Relaxed crystal structures

CoPtGe2 (Pmn21), relaxed in r2SCAN:
{"group": "Pmn2_1", "cell": {"a": 3.558, "b": 5.43, "c": 6.131}, "sites": [["Co", "2a", 0, 0.7511, 0.195], ["Pt", "2a", 0, 0.2563, 0.2965], ["Ge", "2a", 0, 0.9447, 0.5755], ["Ge", "2a", 0, 0.4292, 0.9087]]}

CoPtGe2 (P21/m), relaxed in r2SCAN:
{"group": "P2_1/m", "cell": {"a": 5.361, "b": 3.56, "c": 6.114, "beta": 90.4}, "sites": [["Co", "2e", 0.0026, 0.25, 0.2979], ["Pt", "2e", 0.5004, 0.25, 0.2053], ["Ge", "2e", 0.1683, 0.25, 0.9156], ["Ge", "2e", 0.7186, 0.25, 0.5809]]}

CoRhGe2 (P21/m), relaxed in r2SCAN:
{"group": "P2_1/m", "cell": {"a": 5.578, "b": 3.213, "c": 6.317, "beta": 90.21}, "sites": [["Co", "2e", 0.0037, 0.25, 0.2996], ["Rh", "2e", 0.5014, 0.25, 0.2023], ["Ge", "2e", 0.1852, 0.25, 0.9325], ["Ge", "2e", 0.7022, 0.25, 0.5621]]}

CoIrGe2 (P21/m), relaxed in r2SCAN:
{"group": "P2_1/m", "cell": {"a": 5.552, "b": 3.298, "c": 6.3, "beta": 90.02}, "sites": [["Co", "2e", 0.0046, 0.25, 0.2974], ["Ir", "2e", 0.5017, 0.25, 0.2033], ["Ge", "2e", 0.1844, 0.25, 0.9292], ["Ge", "2e", 0.7011, 0.25, 0.5639]]}

Co4GeAs3 (Pm), relaxed in r2SCAN:
{"group": "Pm", "cell": {"a": 5.215, "b": 3.434, "c": 5.81, "beta": 90.13}, "sites": [["Co", "1a", 0.003, 0, 0.2], ["Co", "1a", 0.5059, 0, 0.2984], ["Co", "1b", 1.0014, 0.5, 0.8054], ["Co", "1b", 0.5074, 0.5, 0.7045], ["Ge", "1a", 0.2031, 0, 0.5894], ["As", "1a", 0.7037, 0, 0.9146], ["As", "1b", 0.8119, 0.5, 0.4209], ["As", "1b", 0.3031, 0.5, 0.0891]]}

Co8Ge3As5 (Pm), relaxed in r2SCAN:
{"group": "Pm", "cell": {"a": 10.344, "b": 3.441, "c": 5.827, "beta": 90.07}, "sites": [["Co", "1a", 0, 0, 0.2], ["Co", "1a", 0.5028, 0, 0.1976], ["Co", "1a", 0.2564, 0, 0.2983], ["Co", "1a", 0.7525, 0, 0.2926], ["Co", "1b", 0.5004, 0.5, 0.7994], ["Co", "1b", 0.9996, 0.5, 0.7978], ["Co", "1b", 0.2547, 0.5, 0.7], ["Co", "1b", 0.7529, 0.5, 0.7029], ["Ge", "1a", 0.1031, 0, 0.5861], ["Ge", "1a", 0.6013, 0, 0.5863], ["As", "1a", 0.3464, 0, 0.9175], ["As", "1a", 0.8539, 0, 0.9103], ["As", "1b", 0.4057, 0.5, 0.4167], ["As", "1b", 0.9068, 0.5, 0.4175], ["Ge", "1b", 0.1526, 0.5, 0.088], ["As", "1b", 0.6511, 0.5, 0.0842]]}

Co3GeAs2 (Pnma), relaxed in r2SCAN:
{"group": "Pnma", "cell": {"a": 15.509, "b": 3.449, "c": 5.822}, "sites": [["Co", "4c", -0.0007, 0.25, 0.2075], ["Co", "4c", 0.3328, 0.25, 0.1995], ["Co", "4c", 0.6687, 0.25, 0.1978], ["As", "4c", 0.0674, 0.25, 0.5863], ["Ge", "4c", 0.4003, 0.25, 0.5897], ["As", "4c", 0.73, 0.25, 0.5811]]}

Co3GeAs2 (Pnma), relaxed in r2SCAN:
{"group": "Pnma", "cell": {"a": 5.163, "b": 10.38, "c": 5.807}, "sites": [["Co", "4c", -0.0004, 0.25, 0.2001], ["Co", "8d", 0.0019, 0.578, 0.2021], ["Ge", "4c", 0.2001, 0.25, 0.5949], ["As", "8d", 0.1967, 0.5868, 0.5824]]}

Co3GeAs2 (P-62m), relaxed in r2SCAN:
{"group": "P-62m", "cell": {"a": 5.127, "c": 3.664}, "sites": [["Co", "3f", 0.4555, 0, 0], ["Ge", "1a", 0, 0, 0], ["As", "2d", "1/3", "2/3", 0.5]]}
